Relaxed crystal structures

V2WRu9 (R3m), relaxed in r2SCAN:
{"group": "R3m", "cell": {"a": 5.416, "c": 19.373}, "sites": [["V", "3a", 0, 0, 0], ["V", "3a", 0, 0, 0.2298], ["W", "3a", 0, 0, 0.4477], ["Ru", "9b", 0.1663, 0.8337, 0.3378], ["Ru", "9b", 0.1686, 0.8314, 0.5587], ["Ru", "9b", 0.1713, 0.8287, 0.7804]]}

VWC2 (R-3m), relaxed in r2SCAN:
{"group": "R-3m", "cell": {"a": 3.016, "c": 14.757}, "sites": [["V", "3a", 0, 0, 0], ["W", "3b", 0, 0, 0.5], ["C", "6c", 0, 0, 0.2532]]}

VW4C5 (P-6m2), relaxed in r2SCAN:
{"group": "P-6m2", "cell": {"a": 2.903, "c": 13.993}, "sites": [["V", "1a", 0, 0, 0], ["W", "2g", 0, 0, 0.1952], ["W", "2g", 0, 0, 0.3985], ["C", "2h", "1/3", "2/3", 0.0965], ["C", "2h", "1/3", "2/3", 0.2978], ["C", "1d", "1/3", "2/3", 0.5]]}

VW4C4N (P3m1), relaxed in r2SCAN:
{"group": "P3m1", "cell": {"a": 2.887, "c": 13.996}, "sites": [["V", "1a", 0, 0, 0], ["N", "1b", "1/3", "2/3", 0.0992], ["W", "1a", 0, 0, 0.197], ["C", "1b", "1/3", "2/3", 0.2963], ["W", "1a", 0, 0, 0.3995], ["C", "1b", "1/3", "2/3", 0.5001], ["W", "1a", 0, 0, 0.6026], ["C", "1b", "1/3", "2/3", 0.7033], ["W", "1a", 0, 0, 0.806], ["C", "1b", "1/3", "2/3", 0.9066]]}

VW4C4N (P3m1), relaxed in r2SCAN:
{"group": "P3m1", "cell": {"a": 2.887, "c": 27.961}, "sites": [["V", "1a", 0, 0, 0], ["N", "1b", "1/3", "2/3", 0.0483], ["V", "1a", 0, 0, 0.0931], ["N", "1b", "1/3", "2/3", 0.1415], ["W", "1a", 0, 0, 0.1911], ["C", "1b", "1/3", "2/3", 0.2406], ["W", "1a", 0, 0, 0.2924], ["C", "1b", "1/3", "2/3", 0.3426], ["W", "1a", 0, 0, 0.394], ["C", "1b", "1/3", "2/3", 0.4445], ["W", "1a", 0, 0, 0.4957], ["C", "1b", "1/3", "2/3", 0.5464], ["W", "1a", 0, 0, 0.5974], ["C", "1b", "1/3", "2/3", 0.6482], ["W", "1a", 0, 0, 0.6991], ["C", "1b", "1/3", "2/3", 0.7499], ["W", "1a", 0, 0, 0.8009], ["C", "1b", "1/3", "2/3", 0.8515], ["W", "1a", 0, 0, 0.9027], ["C", "1b", "1/3", "2/3", 0.9529]]}

VW4C4N (Pmm2), relaxed in r2SCAN:
{"group": "Pmm2", "cell": {"a": 2.805, "b": 2.889, "c": 24.886}, "sites": [["V", "1a", 0, 0, 0], ["N", "1c", 0.5, 0, 0.0612], ["V", "1b", 0, 0.5, 0.092], ["C", "1d", 0.5, 0.5, 0.1563], ["W", "1a", 0, 0, 0.1901], ["C", "1c", 0.5, 0, 0.2581], ["W", "1b", 0, 0.5, 0.292], ["C", "1d", 0.5, 0.5, 0.3599], ["W", "1a", 0, 0, 0.394], ["C", "1c", 0.5, 0, 0.4618], ["W", "1b", 0, 0.5, 0.4959], ["C", "1d", 0.5, 0.5, 0.5636], ["W", "1a", 0, 0, 0.5978], ["C", "1c", 0.5, 0, 0.6656], ["W", "1b", 0, 0.5, 0.6997], ["C", "1d", 0.5, 0.5, 0.7675], ["W", "1a", 0, 0, 0.8016], ["C", "1c", 0.5, 0, 0.8692], ["W", "1b", 0, 0.5, 0.9034], ["N", "1d", 0.5, 0.5, 0.9684]]}

VWN2 (P63/mmc), relaxed in r2SCAN:
{"group": "P6_3/mmc", "cell": {"a": 2.857, "c": 10.976}, "sites": [["V", "2a", 0, 0, 0], ["W", "2b", 0, 0, 0.25], ["N", "4f", "1/3", "2/3", 0.1276]]}

VWN2 (P63/mmc), no spin, relaxed in r2SCAN:
{"group": "P6_3/mmc", "cell": {"a": 2.822, "c": 10.934}, "sites": [["V", "2a", 0, 0, 0], ["W", "2b", 0, 0, 0.25], ["N", "4f", "1/3", "2/3", 0.1242]]}
